Relaxed structures from a DFT study of BuPO3H2 adsorbed on bare Ru(0001)

They can include metastable forms and reference structures, such as a clean host or a free molecule. Learned potentials proposed many of the starting structures, and made any amorphous part.

A slab (C4H11O3PRu100), relaxed in r2SCAN+rVV10 with the first 50 atoms held:
119
Lattice="13.485 0 0 -6.7425 11.6784 0 0 0 30" pbc="T T F"
Ru 0 1.557 5
Ru 2.697 1.557 5
Ru 5.394 1.557 5
Ru 8.091 1.557 5
Ru 10.788 1.557 5
Ru -1.349 3.893 5
Ru 1.349 3.893 5
Ru 4.045 3.893 5
Ru 6.742 3.893 5
Ru 9.44 3.893 5
Ru -2.697 6.229 5
Ru 0 6.229 5
Ru 2.697 6.229 5
Ru 5.394 6.229 5
Ru 8.091 6.229 5
Ru -4.045 8.564 5
Ru -1.349 8.564 5
Ru 1.349 8.564 5
Ru 4.045 8.564 5
Ru 6.742 8.564 5
Ru -5.394 10.9 5
Ru -2.697 10.9 5
Ru 0 10.9 5
Ru 2.697 10.9 5
Ru 5.394 10.9 5
Ru 1.349 0.779 7.126
Ru 4.045 0.779 7.126
Ru 6.742 0.779 7.126
Ru 9.44 0.779 7.126
Ru 12.136 0.779 7.126
Ru 0 3.114 7.126
Ru 2.697 3.114 7.126
Ru 5.394 3.114 7.126
Ru 8.091 3.114 7.126
Ru 10.788 3.114 7.126
Ru -1.349 5.45 7.126
Ru 1.349 5.45 7.126
Ru 4.045 5.45 7.126
Ru 6.742 5.45 7.126
Ru 9.44 5.45 7.126
Ru -2.697 7.786 7.126
Ru 0 7.786 7.126
Ru 2.697 7.786 7.126
Ru 5.394 7.786 7.126
Ru 8.091 7.786 7.126
Ru -4.045 10.121 7.126
Ru -1.349 10.121 7.126
Ru 1.349 10.121 7.126
Ru 4.045 10.121 7.126
Ru 6.742 10.121 7.126
Ru -1.348 3.895 9.245
Ru -5.395 10.9 9.248
Ru 2.695 10.897 9.239
Ru -0.003 1.557 9.252
Ru 2.697 1.556 9.259
Ru 5.393 1.559 9.251
Ru 8.091 1.557 9.252
Ru 10.787 1.554 9.259
Ru 1.346 3.894 9.26
Ru 4.046 3.893 9.253
Ru 6.739 3.896 9.251
Ru 9.44 3.895 9.259
Ru -2.697 6.231 9.253
Ru -0.001 6.23 9.254
Ru 2.697 6.229 9.251
Ru 5.395 6.229 9.253
Ru 8.089 6.229 9.252
Ru -4.046 8.564 9.256
Ru -1.349 8.565 9.254
Ru 1.346 8.563 9.253
Ru 4.044 8.565 9.256
Ru 6.744 8.565 9.26
Ru -2.697 10.899 9.254
Ru -0.002 10.9 9.252
Ru 5.392 10.902 9.26
Ru 1.381 0.786 11.295
Ru 4.048 0.776 11.308
Ru 6.751 0.778 11.306
Ru 9.408 0.779 11.293
Ru 12.142 0.788 11.343
Ru 0.021 3.138 11.296
Ru 2.701 3.118 11.305
Ru 5.395 3.114 11.307
Ru 8.093 3.111 11.308
Ru 10.762 3.134 11.299
Ru 4.044 5.448 11.306
Ru 6.742 5.442 11.304
Ru 9.445 5.446 11.307
Ru -1.349 5.45 11.309
Ru 1.349 5.454 11.308
Ru -2.695 7.785 11.307
Ru 0.001 7.786 11.307
Ru 2.693 7.789 11.305
Ru 5.387 7.781 11.31
Ru 8.098 7.785 11.313
Ru -4.04 10.124 11.306
Ru -1.348 10.122 11.306
Ru 1.349 10.122 11.308
Ru 4.024 10.108 11.297
Ru 6.755 10.103 11.299
O 12.411 0.989 13.457
H 9.791 1.46 13.718
H 5.395 7.925 13.798
H 6.604 10.075 13.823
H 7.931 7.917 13.909
H 4.059 10.097 13.899
P 11.55 0.53 14.596
O 10.117 1.179 14.607
H 7.224 6.48 14.653
C 7.304 7.564 14.742
C 5.943 8.235 14.709
C 6.047 9.751 14.722
C 4.681 10.438 14.743
H 5.326 7.891 15.547
H 6.647 10.083 15.576
H 7.842 7.799 15.665
H 4.12 10.208 15.654
O 12.182 0.948 15.983
H -1.017 1.869 16.013

A slab (C4H11O3PRu100), relaxed in r2SCAN+rVV10 with the first 50 atoms held:
119
Lattice="13.485 0 0 -6.7425 11.6784 0 0 0 30" pbc="T T F"
Ru 0 1.557 5
Ru 2.697 1.557 5
Ru 5.394 1.557 5
Ru 8.091 1.557 5
Ru 10.788 1.557 5
Ru -1.349 3.893 5
Ru 1.349 3.893 5
Ru 4.045 3.893 5
Ru 6.742 3.893 5
Ru 9.44 3.893 5
Ru -2.697 6.229 5
Ru 0 6.229 5
Ru 2.697 6.229 5
Ru 5.394 6.229 5
Ru 8.091 6.229 5
Ru -4.045 8.564 5
Ru -1.349 8.564 5
Ru 1.349 8.564 5
Ru 4.045 8.564 5
Ru 6.742 8.564 5
Ru -5.394 10.9 5
Ru -2.697 10.9 5
Ru 0 10.9 5
Ru 2.697 10.9 5
Ru 5.394 10.9 5
Ru 1.349 0.779 7.126
Ru 4.045 0.779 7.126
Ru 6.742 0.779 7.126
Ru 9.44 0.779 7.126
Ru 12.136 0.779 7.126
Ru 0 3.114 7.126
Ru 2.697 3.114 7.126
Ru 5.394 3.114 7.126
Ru 8.091 3.114 7.126
Ru 10.788 3.114 7.126
Ru -1.349 5.45 7.126
Ru 1.349 5.45 7.126
Ru 4.045 5.45 7.126
Ru 6.742 5.45 7.126
Ru 9.44 5.45 7.126
Ru -2.697 7.786 7.126
Ru 0 7.786 7.126
Ru 2.697 7.786 7.126
Ru 5.394 7.786 7.126
Ru 8.091 7.786 7.126
Ru -4.045 10.121 7.126
Ru -1.349 10.121 7.126
Ru 1.349 10.121 7.126
Ru 4.045 10.121 7.126
Ru 6.742 10.121 7.126
Ru -1.352 3.895 9.244
Ru 4.047 3.894 9.25
Ru -5.395 10.899 9.246
Ru 2.694 10.9 9.248
Ru -0.002 1.558 9.255
Ru 2.699 1.556 9.252
Ru 5.394 1.559 9.252
Ru 8.09 1.555 9.26
Ru 10.791 1.557 9.255
Ru 1.346 3.893 9.257
Ru 6.74 3.893 9.253
Ru 9.44 3.894 9.259
Ru -2.698 6.231 9.254
Ru -0.001 6.23 9.254
Ru 2.698 6.23 9.255
Ru 5.393 6.228 9.253
Ru 8.09 6.228 9.253
Ru -4.044 8.563 9.252
Ru -1.349 8.564 9.254
Ru 1.347 8.564 9.255
Ru 4.043 8.564 9.26
Ru 6.743 8.562 9.253
Ru -2.696 10.9 9.252
Ru -0.001 10.899 9.254
Ru 5.392 10.902 9.256
Ru 1.384 0.791 11.297
Ru 4.042 0.777 11.309
Ru 6.743 0.775 11.308
Ru 9.407 0.788 11.296
Ru 12.14 0.779 11.337
Ru 0.022 3.137 11.296
Ru 2.693 3.112 11.308
Ru 5.393 3.115 11.306
Ru 8.088 3.116 11.304
Ru 10.772 3.136 11.298
Ru -1.347 5.449 11.31
Ru 1.344 5.443 11.308
Ru 4.047 5.447 11.306
Ru 9.442 5.449 11.308
Ru 6.743 5.45 11.307
Ru -2.698 7.787 11.307
Ru -0.002 7.785 11.306
Ru 2.694 7.783 11.312
Ru 5.401 7.776 11.302
Ru 8.093 7.786 11.308
Ru -4.047 10.124 11.311
Ru -1.35 10.121 11.306
Ru 1.34 10.124 11.306
Ru 4.038 10.094 11.303
Ru 6.756 10.088 11.292
O 11.966 0.739 13.433
H -5.775 11.031 13.428
H 4.33 10.033 13.821
H 2.526 8.335 14.057
H 0.559 2.293 14.205
O -6.261 11.001 14.299
P 12.931 0.478 14.556
H 4.024 7.751 14.787
C 3.821 9.91 14.795
H 3.022 10.66 14.809
C 3.24 8.508 14.871
O 0.232 1.784 14.97
H 2.709 8.347 15.813
H 5.663 9.493 15.827
C 4.815 10.177 15.924
C 5.338 11.619 16.022
H 11.263 0.651 16.178
H 12.773 0.046 16.861
H 4.332 9.942 16.877

A slab (C4H11O3PRu100), relaxed in r2SCAN+rVV10 with the first 50 atoms held:
119
Lattice="13.485 0 0 -6.7425 11.6784 0 0 0 30" pbc="T T F"
Ru 0 1.557 5
Ru 2.697 1.557 5
Ru 5.394 1.557 5
Ru 8.091 1.557 5
Ru 10.788 1.557 5
Ru -1.349 3.893 5
Ru 1.349 3.893 5
Ru 4.045 3.893 5
Ru 6.742 3.893 5
Ru 9.44 3.893 5
Ru -2.697 6.229 5
Ru 0 6.229 5
Ru 2.697 6.229 5
Ru 5.394 6.229 5
Ru 8.091 6.229 5
Ru -4.045 8.564 5
Ru -1.349 8.564 5
Ru 1.349 8.564 5
Ru 4.045 8.564 5
Ru 6.742 8.564 5
Ru -5.394 10.9 5
Ru -2.697 10.9 5
Ru 0 10.9 5
Ru 2.697 10.9 5
Ru 5.394 10.9 5
Ru 1.349 0.779 7.126
Ru 4.045 0.779 7.126
Ru 6.742 0.779 7.126
Ru 9.44 0.779 7.126
Ru 12.136 0.779 7.126
Ru 0 3.114 7.126
Ru 2.697 3.114 7.126
Ru 5.394 3.114 7.126
Ru 8.091 3.114 7.126
Ru 10.788 3.114 7.126
Ru -1.349 5.45 7.126
Ru 1.349 5.45 7.126
Ru 4.045 5.45 7.126
Ru 6.742 5.45 7.126
Ru 9.44 5.45 7.126
Ru -2.697 7.786 7.126
Ru 0 7.786 7.126
Ru 2.697 7.786 7.126
Ru 5.394 7.786 7.126
Ru 8.091 7.786 7.126
Ru -4.045 10.121 7.126
Ru -1.349 10.121 7.126
Ru 1.349 10.121 7.126
Ru 4.045 10.121 7.126
Ru 6.742 10.121 7.126
Ru -1.352 3.896 9.244
Ru 4.047 3.894 9.249
Ru -5.394 10.898 9.246
Ru 2.695 10.9 9.248
Ru -0.001 1.558 9.255
Ru 2.698 1.556 9.253
Ru 5.394 1.559 9.252
Ru 8.09 1.555 9.26
Ru 10.79 1.558 9.254
Ru 1.346 3.894 9.258
Ru 6.74 3.893 9.253
Ru 9.44 3.894 9.259
Ru -2.697 6.231 9.254
Ru -0.001 6.23 9.255
Ru 2.698 6.229 9.254
Ru 5.393 6.228 9.253
Ru 8.089 6.228 9.253
Ru -4.045 8.563 9.253
Ru -1.349 8.564 9.254
Ru 1.346 8.564 9.254
Ru 4.042 8.565 9.258
Ru 6.743 8.562 9.253
Ru -2.696 10.9 9.252
Ru -0.002 10.899 9.254
Ru 5.393 10.902 9.254
Ru 1.383 0.787 11.299
Ru 4.041 0.777 11.309
Ru 6.743 0.775 11.308
Ru 9.408 0.787 11.296
Ru 12.138 0.78 11.333
Ru 0.023 3.137 11.297
Ru 2.693 3.111 11.309
Ru 5.393 3.114 11.307
Ru 8.088 3.116 11.304
Ru 10.77 3.136 11.298
Ru -1.347 5.449 11.31
Ru 1.345 5.445 11.308
Ru 4.046 5.448 11.306
Ru 6.743 5.45 11.307
Ru 9.442 5.45 11.307
Ru -2.698 7.787 11.308
Ru -0.001 7.785 11.306
Ru 2.696 7.784 11.31
Ru 5.397 7.779 11.303
Ru 8.092 7.787 11.308
Ru -4.048 10.125 11.312
Ru -1.35 10.121 11.306
Ru 1.345 10.122 11.309
Ru 4.038 10.094 11.297
Ru 6.754 10.091 11.293
O 11.937 0.776 13.42
H -5.847 10.982 13.5
H 0.733 2.198 14.047
H 4.577 9.898 14.071
H 3.024 8.014 14.444
O 7.126 10.993 14.351
P 12.91 0.55 14.545
H 2.116 9.525 14.463
O 0.305 1.826 14.844
C 2.883 8.95 14.992
C 4.183 9.733 15.086
H 10.051 0.014 15.198
H 4.945 9.142 15.605
C 3.991 11.075 15.788
C 12.025 0.19 16.049
H 2.493 8.704 15.983
H 11.8 1.15 16.52
H 5.963 11.327 16.71
H 3.508 10.909 16.756

A slab (C4H11O3PRu100), relaxed in r2SCAN+rVV10 with the first 50 atoms held:
119
Lattice="13.485 0 0 -6.7425 11.6784 0 0 0 30" pbc="T T F"
Ru 0 1.557 5
Ru 2.697 1.557 5
Ru 5.394 1.557 5
Ru 8.091 1.557 5
Ru 10.788 1.557 5
Ru -1.349 3.893 5
Ru 1.349 3.893 5
Ru 4.045 3.893 5
Ru 6.742 3.893 5
Ru 9.44 3.893 5
Ru -2.697 6.229 5
Ru 0 6.229 5
Ru 2.697 6.229 5
Ru 5.394 6.229 5
Ru 8.091 6.229 5
Ru -4.045 8.564 5
Ru -1.349 8.564 5
Ru 1.349 8.564 5
Ru 4.045 8.564 5
Ru 6.742 8.564 5
Ru -5.394 10.9 5
Ru -2.697 10.9 5
Ru 0 10.9 5
Ru 2.697 10.9 5
Ru 5.394 10.9 5
Ru 1.349 0.779 7.126
Ru 4.045 0.779 7.126
Ru 6.742 0.779 7.126
Ru 9.44 0.779 7.126
Ru 12.136 0.779 7.126
Ru 0 3.114 7.126
Ru 2.697 3.114 7.126
Ru 5.394 3.114 7.126
Ru 8.091 3.114 7.126
Ru 10.788 3.114 7.126
Ru -1.349 5.45 7.126
Ru 1.349 5.45 7.126
Ru 4.045 5.45 7.126
Ru 6.742 5.45 7.126
Ru 9.44 5.45 7.126
Ru -2.697 7.786 7.126
Ru 0 7.786 7.126
Ru 2.697 7.786 7.126
Ru 5.394 7.786 7.126
Ru 8.091 7.786 7.126
Ru -4.045 10.121 7.126
Ru -1.349 10.121 7.126
Ru 1.349 10.121 7.126
Ru 4.045 10.121 7.126
Ru 6.742 10.121 7.126
Ru -1.347 3.896 9.242
Ru 6.739 3.895 9.249
Ru -5.395 10.9 9.248
Ru 2.696 10.897 9.242
Ru -0.004 1.557 9.257
Ru 2.696 1.555 9.259
Ru 5.392 1.559 9.252
Ru 8.09 1.557 9.254
Ru 10.789 1.556 9.26
Ru 1.346 3.894 9.259
Ru 4.046 3.894 9.253
Ru 9.44 3.894 9.258
Ru -2.697 6.231 9.253
Ru -0.001 6.23 9.254
Ru 2.697 6.229 9.252
Ru 5.394 6.227 9.252
Ru 8.089 6.229 9.25
Ru -4.045 8.564 9.254
Ru -1.349 8.565 9.254
Ru 1.347 8.563 9.253
Ru 4.044 8.564 9.255
Ru 6.744 8.565 9.259
Ru -2.697 10.9 9.253
Ru -0.002 10.9 9.252
Ru 5.392 10.903 9.258
Ru 1.378 0.784 11.297
Ru 4.046 0.777 11.308
Ru 6.749 0.777 11.307
Ru 9.405 0.783 11.295
Ru 0.017 3.137 11.297
Ru 2.7 3.117 11.305
Ru 5.395 3.115 11.306
Ru 8.093 3.112 11.308
Ru 10.767 3.14 11.297
Ru -1.348 5.45 11.309
Ru 4.043 5.447 11.305
Ru 6.747 5.446 11.305
Ru 9.442 5.448 11.307
Ru 1.347 5.451 11.309
Ru -2.697 7.785 11.306
Ru 0.001 7.786 11.308
Ru 2.695 7.79 11.308
Ru 5.396 7.779 11.307
Ru 8.095 7.787 11.307
Ru -4.045 10.12 11.307
Ru -1.347 10.122 11.306
Ru 1.347 10.123 11.307
Ru 4.029 10.102 11.293
Ru 6.756 10.096 11.296
Ru 12.135 0.78 11.351
O 12.307 0.818 13.477
H 9.883 2.133 13.585
H 5.457 7.278 14.016
H 5.271 9.775 13.975
H 3.001 10.885 14.102
H 3.208 8.401 14.18
O 10.247 1.996 14.498
P 11.319 0.85 14.608
C 4.869 7.261 14.944
C 4.686 9.775 14.907
C 3.746 10.981 14.905
H 4.322 6.316 14.961
C 3.932 8.456 15.008
H 5.41 9.862 15.724
H 5.579 7.264 15.775
H 3.192 11.077 15.843
H -0.767 1.844 15.905
H 3.344 8.432 15.931
O 12.055 1.146 15.973

A slab (C4H11O3PRu100), relaxed in rev-vdW-DF2 with the first 50 atoms held:
119
Lattice="13.5565 0 0 -6.7782 11.7403 0 0 0 30.159" pbc="T T F"
Ru 0 1.565 5.027
Ru 2.711 1.565 5.027
Ru 5.423 1.565 5.027
Ru 8.134 1.565 5.027
Ru 10.845 1.565 5.027
Ru -1.356 3.914 5.027
Ru 1.356 3.914 5.027
Ru 4.066 3.914 5.027
Ru 6.778 3.914 5.027
Ru 9.49 3.914 5.027
Ru -2.711 6.262 5.027
Ru 0 6.262 5.027
Ru 2.711 6.262 5.027
Ru 5.423 6.262 5.027
Ru 8.134 6.262 5.027
Ru -4.066 8.609 5.027
Ru -1.356 8.609 5.027
Ru 1.356 8.609 5.027
Ru 4.066 8.609 5.027
Ru 6.778 8.609 5.027
Ru -5.423 10.958 5.027
Ru -2.711 10.958 5.027
Ru 0 10.958 5.027
Ru 2.711 10.958 5.027
Ru 5.423 10.958 5.027
Ru 1.356 0.783 7.164
Ru 4.066 0.783 7.164
Ru 6.778 0.783 7.164
Ru 9.49 0.783 7.164
Ru 12.2 0.783 7.164
Ru 0 3.131 7.164
Ru 2.711 3.131 7.164
Ru 5.423 3.131 7.164
Ru 8.134 3.131 7.164
Ru 10.845 3.131 7.164
Ru -1.356 5.479 7.164
Ru 1.356 5.479 7.164
Ru 4.066 5.479 7.164
Ru 6.778 5.479 7.164
Ru 9.49 5.479 7.164
Ru -2.711 7.827 7.164
Ru 0 7.827 7.164
Ru 2.711 7.827 7.164
Ru 5.423 7.827 7.164
Ru 8.134 7.827 7.164
Ru -4.066 10.175 7.164
Ru -1.356 10.175 7.164
Ru 1.356 10.175 7.164
Ru 4.066 10.175 7.164
Ru 6.778 10.175 7.164
Ru -0.003 1.565 9.303
Ru 2.711 1.564 9.307
Ru 5.421 1.568 9.3
Ru 8.133 1.565 9.3
Ru 10.845 1.563 9.309
Ru -1.356 3.916 9.294
Ru 1.352 3.915 9.307
Ru 4.067 3.915 9.301
Ru 6.774 3.917 9.299
Ru 9.49 3.915 9.306
Ru -2.712 6.264 9.301
Ru -0.002 6.263 9.302
Ru 2.711 6.262 9.299
Ru 5.422 6.261 9.3
Ru 8.131 6.262 9.299
Ru -4.067 8.61 9.303
Ru -1.357 8.61 9.302
Ru 1.353 8.609 9.301
Ru 4.065 8.611 9.302
Ru 6.778 8.611 9.307
Ru -5.424 10.958 9.295
Ru -2.712 10.958 9.302
Ru -0.003 10.958 9.3
Ru 2.708 10.955 9.287
Ru 5.42 10.961 9.308
Ru 1.387 0.788 11.357
Ru 4.068 0.781 11.368
Ru 6.784 0.783 11.367
Ru 9.458 0.784 11.354
Ru 12.204 0.789 11.408
Ru 2.714 3.134 11.365
Ru 5.423 3.131 11.368
Ru 8.134 3.128 11.369
Ru 0.019 3.156 11.357
Ru 10.82 3.151 11.361
Ru -1.357 5.479 11.37
Ru 1.355 5.483 11.369
Ru 4.064 5.479 11.367
Ru 6.778 5.476 11.366
Ru 9.492 5.478 11.368
Ru -2.713 7.827 11.368
Ru 0 7.828 11.368
Ru 2.708 7.83 11.366
Ru 5.417 7.824 11.369
Ru 8.137 7.828 11.37
Ru -4.066 10.176 11.368
Ru -1.356 10.176 11.367
Ru 1.355 10.176 11.369
Ru 4.046 10.16 11.357
Ru 6.79 10.152 11.36
O 12.466 0.963 13.527
H 9.845 1.538 13.746
H 5.264 7.97 13.973
H 6.556 10.072 14.045
H 4 10.195 13.995
H 7.782 7.814 14.242
P 11.571 0.559 14.679
O 10.151 1.267 14.661
C 5.765 8.268 14.922
C 5.94 9.785 14.924
C 4.601 10.529 14.869
H 6.952 6.439 15
C 7.09 7.529 15.056
H 5.072 7.966 15.728
H 6.51 10.102 15.813
H 3.983 10.342 15.764
H 7.586 7.766 16.01
O 12.212 0.994 16.073
H -1.062 1.927 16.096

A slab (C4H11O3PRu100), relaxed in vdW-DF2 with the first 50 atoms held:
119
Lattice="13.9732 0 0 -6.9866 12.1011 0 0 0 31.086" pbc="T T F"
Ru 0 1.613 5.181
Ru 2.795 1.613 5.181
Ru 5.589 1.613 5.181
Ru 8.384 1.613 5.181
Ru 11.178 1.613 5.181
Ru -1.398 4.034 5.181
Ru 1.398 4.034 5.181
Ru 4.191 4.034 5.181
Ru 6.986 4.034 5.181
Ru 9.782 4.034 5.181
Ru -2.795 6.455 5.181
Ru 0 6.455 5.181
Ru 2.795 6.455 5.181
Ru 5.589 6.455 5.181
Ru 8.384 6.455 5.181
Ru -4.191 8.874 5.181
Ru -1.398 8.874 5.181
Ru 1.398 8.874 5.181
Ru 4.191 8.874 5.181
Ru 6.986 8.874 5.181
Ru -5.589 11.295 5.181
Ru -2.795 11.295 5.181
Ru 0 11.295 5.181
Ru 2.795 11.295 5.181
Ru 5.589 11.295 5.181
Ru 1.398 0.807 7.384
Ru 4.191 0.807 7.384
Ru 6.986 0.807 7.384
Ru 9.782 0.807 7.384
Ru 12.575 0.807 7.384
Ru 0 3.227 7.384
Ru 2.795 3.227 7.384
Ru 5.589 3.227 7.384
Ru 8.384 3.227 7.384
Ru 11.178 3.227 7.384
Ru -1.398 5.647 7.384
Ru 1.398 5.647 7.384
Ru 4.191 5.647 7.384
Ru 6.986 5.647 7.384
Ru 9.782 5.647 7.384
Ru -2.795 8.068 7.384
Ru 0 8.068 7.384
Ru 2.795 8.068 7.384
Ru 5.589 8.068 7.384
Ru 8.384 8.068 7.384
Ru -4.191 10.487 7.384
Ru -1.398 10.487 7.384
Ru 1.398 10.487 7.384
Ru 4.191 10.487 7.384
Ru 6.986 10.487 7.384
Ru -0.007 1.614 9.592
Ru 2.792 1.613 9.592
Ru 5.585 1.618 9.586
Ru 8.381 1.615 9.586
Ru 11.178 1.611 9.599
Ru -1.4 4.037 9.579
Ru 1.392 4.037 9.592
Ru 4.19 4.036 9.586
Ru 6.98 4.038 9.584
Ru 9.779 4.037 9.591
Ru -2.798 6.458 9.587
Ru -0.004 6.458 9.588
Ru 2.793 6.455 9.585
Ru 5.587 6.454 9.585
Ru 8.379 6.455 9.585
Ru -4.194 8.875 9.588
Ru -1.401 8.876 9.588
Ru 1.392 8.874 9.587
Ru 4.187 8.877 9.586
Ru 6.985 8.877 9.591
Ru -5.593 11.297 9.58
Ru -2.796 11.296 9.588
Ru -0.005 11.296 9.586
Ru 2.79 11.294 9.572
Ru 5.584 11.301 9.598
Ru 1.43 0.813 11.703
Ru 4.19 0.807 11.715
Ru 6.99 0.808 11.714
Ru 9.742 0.811 11.702
Ru 2.794 3.232 11.712
Ru 5.586 3.229 11.715
Ru 8.381 3.226 11.714
Ru 0.018 3.258 11.703
Ru 11.148 3.253 11.706
Ru -1.401 5.649 11.716
Ru 6.983 5.649 11.714
Ru 9.781 5.649 11.715
Ru 1.393 5.652 11.715
Ru 4.188 5.65 11.713
Ru -2.799 8.069 11.715
Ru -0.003 8.07 11.715
Ru 2.792 8.074 11.713
Ru 5.581 8.066 11.711
Ru 8.383 8.071 11.716
Ru -4.196 10.49 11.715
Ru -1.4 10.491 11.714
Ru 1.396 10.492 11.716
Ru 4.167 10.467 11.701
Ru 6.997 10.46 11.704
Ru 12.574 0.812 11.765
O 12.798 0.961 13.993
H 10.168 1.51 14.331
H 6.746 10.405 14.694
H 4.188 10.552 14.709
H 5.402 8.306 14.808
H 7.925 8.106 14.898
P 11.978 0.61 15.214
O 10.517 1.289 15.227
C 4.809 10.936 15.529
C 6.158 10.176 15.592
C 5.963 8.649 15.688
H 7.142 6.813 15.81
C 7.301 7.893 15.773
H 6.74 10.534 16.448
H -1.022 2.066 16.533
H 4.234 10.816 16.452
O 12.66 1.139 16.576
H 5.344 8.413 16.562
H 7.863 8.185 16.664
